Relaxed structures: amorphous As27Ge7S66

A learned potential made each cell by melting and quenching, and set its density. DFT then relaxed only the atoms.

A cell of the glass (As22Ge6S54), relaxed in r2SCAN-D3:
82
Lattice="13.1963 0 0 0 13.1963 0 0 0 13.1963" pbc="T T T"
S 5.921 1.854 0.366
S 10.164 8.567 0.368
S 8.439 4.233 0.636
S 11.73 1.032 0.668
As 8.137 1.943 0.726
S 11.87 5.27 0.812
S 12.689 10.492 0.849
S 5.033 7.366 0.995
S 5.571 11.007 1.222
S 9.248 11.841 1.367
S 2.63 3.017 1.488
As 0.052 6.958 1.486
As 2.621 0.729 1.695
As 10.703 10.108 1.947
As 12.665 2.184 2.396
As 10.34 5.932 2.383
As 6.409 7.147 2.793
S 7.876 8.912 2.91
S 0.919 0.628 3.203
S 11.873 7.416 3.212
As 6.138 10.317 3.313
Ge 3.092 3.308 3.65
S 4.819 8.448 3.736
S 4.532 4.989 3.911
S 11.211 1.427 3.963
S 9.763 2.896 3.969
S 10.796 4.651 4.256
S 4.469 1.737 4.47
S 3.156 11.355 4.477
As 6.05 3.393 4.551
S 0.742 8.963 4.73
S 1.147 10.955 4.659
S 1.308 3.665 4.938
S 9.932 10.736 5.499
As 1.973 5.679 5.749
S 7.503 6.88 5.847
S 8.014 4.944 6.314
As 10.375 8.693 6.264
S 3.944 11.765 6.336
S 13.095 6.163 6.512
As 2.546 0.33 6.766
S 6.319 3.878 6.783
S 8.056 0.309 6.895
Ge 0.414 8.284 6.873
S 6.855 9.851 7.026
Ge 8.497 11.346 7.092
S 11.364 0.402 7.383
As 8.222 8.165 7.613
S 2.857 4.88 7.697
S 2.411 8.661 7.8
S 10.47 3.671 7.897
S 11.878 9.177 7.945
S 3.885 1.55 8.092
S 1.413 12.272 8.314
As 9.489 0.448 8.686
S 0.552 2.606 8.798
Ge 3.053 6.769 8.802
Ge 13.004 0.487 8.876
As 10.139 5.687 8.9
S 5.259 7.044 9.093
S 9.303 11.413 9.164
As 11.8 3.296 9.693
S 12.154 5.501 9.977
As 3.047 1.095 10.159
S 6.301 0.755 10.323
S 8.617 5.251 10.529
S 2.202 6.634 10.877
S 4.662 12.895 10.878
S 12.279 13.051 10.903
S 3.82 3.013 11.092
Ge 5.166 7.959 11.113
S 6.25 9.894 11.062
As 6.024 2.719 11.451
S 2.993 8.426 11.513
S 8.982 1.819 11.805
As 9.785 3.954 12.029
As 0.052 1.414 12.25
S 5.879 6.401 12.537
S 8.529 11.621 12.67
S 1.753 0.034 12.947
As 12.334 8.573 12.909
As 7.111 9.881 13.164

A cell of the glass (As22Ge5S53), relaxed in r2SCAN-D3:
80
Lattice="13.0894 0 0 0 13.0894 0 0 0 13.0894" pbc="T T T"
S 7.721 4.324 0.079
S 6.84 8.254 0.312
S 2.089 7.229 0.411
S 12.076 7.546 0.573
S 3.528 4.388 0.994
Ge 1.419 5.182 1.021
As 9.912 7.042 1.008
As 1.239 12.168 1.004
As 4.126 6.6 1.225
Ge 4.725 12.96 1.708
As 11.959 9.439 1.847
S 5.894 11.053 1.976
As 8.557 3.787 2.134
S 11.137 0.723 2.327
S 10.24 5.272 2.449
S 9.836 8.837 2.399
S 2.632 0.068 2.468
S 5.726 1.415 2.99
S 6.754 4.812 3.132
S 0.57 5.034 3.071
S 10.478 12.093 3.354
S 0.176 8.606 3.554
S 12.224 1.441 3.977
As 2.561 5.301 4.145
As 7.716 6.614 4.077
S 3.17 9.985 4.24
S 3.009 3.13 4.669
S 5.63 7.385 4.694
As 0.982 10.356 4.745
Ge 5.344 0.627 5.051
As 11.469 12.818 5.276
S 6.097 11.648 5.354
S 3.303 0.174 5.831
S 9.359 10.373 5.844
S 10.484 8.674 5.9
S 8.392 5.589 5.966
As 4.02 11.074 6.082
S 6.442 2.178 6.219
S 1.724 5.705 6.225
S 6.322 8.598 6.193
S 9.662 0.44 6.588
Ge 1.992 3.525 6.607
S 1.068 9.198 6.717
S 0.056 2.345 6.82
As 9.421 7.176 7.257
S 11.378 6.066 7.367
As 10.02 11.619 7.731
S 6.55 1.15 8.047
S 6.162 7.634 7.999
S 0.387 1.119 8.412
S 3.118 3.034 8.443
As 4.638 4.724 8.408
As 3.989 8.134 8.444
As 0.236 10.523 8.361
S 10.88 3.193 9.07
S 8.242 11.652 9.095
As 7.431 2.931 9.174
As 11.258 5.402 9.513
S 0.41 5.413 9.626
S 4.953 11.204 9.585
S 3.279 12.434 9.64
S 3.524 6.289 9.657
As 11.89 8.999 9.657
S 0.965 9.31 10.108
As 12.309 2.007 10.245
S 5.639 3.854 10.237
S 4.448 9.374 10.341
As 8.862 10.115 10.73
S 8.134 1.785 11.015
As 0.96 3.73 10.983
S 11.043 10.626 11.038
Ge 3.14 12.677 11.845
S 9.055 3.411 11.886
S 1.254 0.626 12.376
S 5.459 7.044 12.5
S 8.202 11.262 12.563
S 4.972 0.562 12.674
S 12.909 4.195 12.901
As 6.106 10.394 12.92
S 2.676 10.801 12.971

A cell of the glass (As22Ge6S54), relaxed in r2SCAN-D3:
82
Lattice="13.1963 0 0 0 13.1963 0 0 0 13.1963" pbc="T T T"
S 0.656 7.825 0.06
S 6.538 3.957 0.559
S 12.035 0.655 0.663
S 5.892 7.288 0.8
As 8.027 2.292 0.954
As 2.027 4.662 1.135
As 4.644 2.93 1.205
S 9.819 3.671 1.156
S 8.682 8.568 1.308
As 10.586 7.354 1.406
S 4.959 12.455 1.394
S 0.785 2.814 1.84
S 1.515 11.609 2.067
As 0.491 8.323 2.241
S 11.635 9.153 2.275
As 3.041 0.09 2.37
S 5.425 10.716 2.387
S 3.742 4.499 2.617
S 0.098 6.213 3.116
As 10.304 3.663 3.349
S 8.442 11.35 3.53
S 9.878 1.427 3.708
S 6.015 1.879 3.9
S 6.399 11.292 4.07
S 8.402 4.558 4.257
S 3.327 12.636 4.539
S 2.968 7.667 4.616
As 9.261 8.176 4.91
As 0.984 6.568 5.137
S 9.31 10.48 5.135
As 2.021 9.601 5.249
Ge 7.512 2.814 5.293
Ge 4.577 1.076 5.404
S 7.126 7.655 5.519
S 9.25 1.435 5.653
S 0.055 8.603 5.688
S 12.69 3.239 6.087
S 3.26 2.709 6.159
As 11.601 5.16 6.592
S 5.693 0.004 7.003
S 0.449 0.377 7.007
S 6.537 3.534 7.131
S 10.002 8.187 7.088
S 3.128 9.536 7.42
Ge 7.829 8.098 7.583
S 9.831 4.47 7.822
As 2.386 7.325 7.883
S 4.247 6.177 7.974
As 12.698 2.206 8.102
S 2.067 13.056 8.133
Ge 2.964 1.936 8.217
S 6.925 10.002 8.209
As 6.482 1.625 8.386
S 12.675 5.866 8.463
S 1.314 3.076 9.148
S 7.343 6.543 9.11
As 1.765 10.124 9.29
As 10.61 5.877 9.436
S 4.653 2.133 9.637
As 5.304 7.378 9.643
S 1.989 7.982 10.026
S 8.108 12.444 10.116
Ge 8.072 10.186 10.152
S 9.904 9.167 10.322
S 3.507 11.034 10.462
S 10.846 4.343 11.145
S 4.828 5.813 11.212
S 6.659 9.734 11.869
S 8.553 1.731 12.022
As 11.326 12.779 12.01
S 12.798 10.984 12.053
S 12.368 5.276 12.163
As 11.808 7.511 12.343
S 3.034 10.339 12.315
As 7.869 12.776 12.321
S 2.125 0.591 12.441
As 7.641 7.848 12.622
S 3.26 3.636 12.721
S 4.313 7.134 12.696
As 0.364 2.047 12.971
Ge 1.433 11.782 13.023
S 9.719 11.76 13.192

A cell of the glass (As22Ge6S54), relaxed in r2SCAN-D3:
82
Lattice="13.1963 0 0 0 13.1963 0 0 0 13.1963" pbc="T T T"
S 5.597 1.534 0.165
Ge 1.589 8.731 0.606
S 3.681 5.937 0.664
S 12.592 9.014 0.783
S 11.79 1.126 0.881
S 8.272 6.373 0.871
S 7.911 9.876 1.246
S 2.844 4.103 1.342
S 6.342 0.147 1.451
As 4.678 11.778 1.515
As 10.927 3.096 1.572
As 11.896 7.068 1.762
S 8.967 2.054 2.08
As 6.134 8.909 2.209
S 6.028 4.585 2.356
S 2.998 12.933 2.548
S 2.63 8.901 2.587
As 4.38 3.07 2.655
Ge 8.718 6.945 2.978
S 10.512 8.235 3.111
S 0.393 6.635 3.246
Ge 7.757 3.531 3.274
S 5.552 10.791 3.344
As 0.678 2.141 3.429
S 11.918 3.245 3.639
S 1.001 8.504 3.801
S 9.206 5.058 4.058
S 7.09 7.979 4.068
S 3.736 0.186 4.43
S 0.051 0.289 4.702
S 6.968 2.272 4.912
S 1.454 3.668 4.896
S 9.021 12.496 5.002
As 3.712 3.581 5.075
S 4 5.807 5.095
As 9.044 1.487 5.54
Ge 1.933 12.982 5.728
S 12.098 8.141 6.309
S 1.896 10.884 6.544
As 6.003 11.769 6.668
As 0.155 6.248 6.765
S 5.833 9.508 7.108
As 4.567 6.261 7.218
As 8.482 12.015 7.168
S 10.423 8.23 7.345
S 2.187 1.188 7.415
S 11.462 5.121 7.411
S 8.455 1.017 7.699
As 4.467 1.299 7.692
S 6.141 4.644 7.72
S 11.905 12.189 7.824
S 12.249 3.329 8.012
As 2.726 5.112 8.446
Ge 0.686 11.301 8.382
S 1.343 6.893 8.61
S 5.071 12.479 8.556
S 5.207 9.277 9.028
As 10.994 10.432 8.985
S 13.028 9.527 9.45
S 4.053 2.207 9.704
Ge 5.373 4.035 9.716
S 1.864 12.364 9.932
As 11.343 3.248 10.133
As 7.212 9.354 10.092
S 3.87 5.531 10.381
As 8.744 12.351 10.451
S 12.719 1.521 10.632
S 11.462 6.579 10.625
S 9.555 6.249 10.704
S 12.623 4.891 11.081
S 7.013 3.642 11.151
S 10.547 11.222 11.163
As 6.687 1.382 11.301
S 6.994 11.221 11.363
S 6.633 7.915 11.736
As 0.786 11.653 11.787
S 8.773 0.81 11.988
S 2.423 10.155 12.295
As 0.253 1.975 12.736
S 2.129 6.739 12.835
S 1.691 0.258 12.906
As 8.556 8.327 12.918

A cell of the glass (As22Ge6S54), relaxed in r2SCAN-D3:
82
Lattice="13.1963 0 0 0 13.1963 0 0 0 13.1963" pbc="T T T"
As 10.759 11.801 0.048
As 0.356 2.338 0.071
Ge 6.552 8.162 0.311
S 5.447 10.067 0.31
S 2.824 12.743 0.3
S 8.734 8.694 0.609
S 7.511 4.571 0.69
Ge 1.02 11.538 0.789
S 12.409 12.807 1.23
As 13.068 5.069 1.547
S 12.287 2.956 1.861
As 0.41 8.349 1.999
S 5.841 7.075 2.125
S 9.261 7.435 2.123
Ge 3.599 0.123 2.322
S 2.208 6.96 2.322
S 3.906 2.317 2.473
S 1.551 10.238 2.515
As 5.194 10.184 2.604
S 5.584 12.424 2.729
S 1.383 5.344 3.282
S 7.263 9.896 3.526
As 7.505 7.636 3.559
S 11.217 9.978 3.894
S 2.127 13.152 3.99
As 12.421 8.042 4.22
As 7.326 1.865 4.384
S 9.18 3.198 4.419
S 11.252 0.145 4.488
As 2.819 2.087 4.476
S 1.062 8.641 5.367
As 12.108 11.406 5.398
S 7.751 13.153 5.566
S 4.89 7.545 5.72
S 4.525 1.366 5.88
S 5.899 2.886 5.867
S 12.386 3.825 6.021
Ge 9.863 0.159 6.207
Ge 10.178 3.531 6.401
As 7.546 6.024 6.55
As 6.108 9.287 6.622
S 8.119 8.212 6.837
S 0.79 0.861 6.934
S 10.523 11.462 7.119
S 9.547 5.396 7.435
As 0.524 7.734 7.375
S 11.581 8.398 7.38
S 1.947 4.11 7.615
S 2.01 10.997 7.619
S 9.977 1.791 7.76
As 0.07 2.825 7.891
As 4.411 6.88 7.854
S 6.195 5.528 8.321
S 5.995 12.141 8.509
S 5.147 8.872 8.635
As 0.695 12.563 8.644
S 1.592 9.331 8.715
As 3.485 3.099 8.972
As 8.025 12.6 9.417
As 11.485 8.955 9.62
S 2.532 13.177 9.881
S 9.591 7.841 10.168
S 2.134 1.909 10.395
S 3.527 4.831 10.47
As 10.88 6.014 10.519
S 12.792 7.319 10.53
As 5.486 11.426 10.615
S 7.266 1.115 10.728
S 8.369 4.411 10.689
S 7.695 10.909 10.882
S 11.056 12.607 11.125
S 12.122 2.583 11.419
S 5.595 0.276 11.617
S 10.508 1.341 11.595
S 6.08 7.233 11.555
S 4.732 3.925 11.87
Ge 6.636 5.107 11.926
S 0.469 10.376 12.161
As 9.377 3.957 12.714
S 10.68 5.826 12.776
S 11.794 9.829 12.842
S 1.204 4.451 13.032

A cell of the glass (As22Ge5S53), relaxed in r2SCAN-D3:
80
Lattice="13.0894 0 0 0 13.0894 0 0 0 13.0894" pbc="T T T"
S 0.285 8.53 0.585
S 1.165 5.088 0.775
S 2.51 1.522 1.063
S 4.563 6.331 1.108
S 12.42 10.244 1.097
S 6.494 9.027 1.367
S 12.169 2.484 1.767
Ge 1.191 3.121 1.833
S 7.991 10.275 1.964
S 4.886 11.777 1.973
As 7 12.443 1.983
S 5.397 3.132 2.264
S 9.62 6.369 2.292
S 3.024 9.272 2.657
As 11.608 7.344 2.845
As 3.699 1.778 3.003
As 4.607 5.127 3.032
S 10.113 0.245 3.057
As 5.2 9.781 3.099
Ge 12.042 1.218 3.602
S 2.157 3.269 3.844
S 6.5 6.177 3.78
S 2.639 7.59 3.769
S 9.447 3.347 3.852
S 10.961 9.171 4.057
S 0.562 12.865 4.115
S 7.032 12.802 4.241
As 9.699 5.528 4.387
S 11.977 5.743 4.388
As 9.152 12.368 4.907
S 12.266 2.424 5.449
S 1.144 9.954 5.721
S 8.072 9.152 5.773
Ge 8.772 2.814 5.908
S 6.582 3.241 5.867
As 6.589 5.545 5.938
As 2.82 8.509 5.899
As 0.871 1.009 6.021
As 10.239 8.338 6.009
S 4.402 5.356 6.53
S 9.157 0.76 6.632
S 9.996 4.092 7.3
S 1.863 6.969 7.321
S 11.008 10.068 7.265
S 5.351 10.946 7.309
S 12.945 7.316 7.385
S 12.685 12.747 7.391
As 0.065 9.541 7.718
Ge 7.218 9.755 7.714
S 4.185 1.589 8.083
S 4.745 5.02 8.519
As 5.848 2.999 8.726
S 9.453 6.998 8.847
As 8.543 4.903 8.862
S 6.117 8.177 8.857
S 8.525 10.974 9.044
S 0.48 2.38 9.051
As 4.53 9.823 9.131
As 13.079 0.192 9.519
As 6.824 12.371 9.696
S 2.111 12.446 9.943
Ge 3.239 1.251 10.06
S 9.622 3.834 10.521
S 1.73 2.827 10.61
As 8.615 7.77 10.843
S 12.271 9.802 10.768
S 1.14 6.968 10.943
S 5.439 10.988 10.873
S 9.94 0.147 10.99
S 5.443 3.236 11.048
S 3.083 6.457 11.23
S 7.129 6.115 11.337
S 7.941 0.293 11.463
S 4.926 1.304 11.527
As 1.171 9.15 11.67
As 8.821 4.954 12.337
S 10.143 6.806 12.256
As 10.854 10.276 12.504
S 10.947 12.555 12.621
As 3.259 4.92 12.981
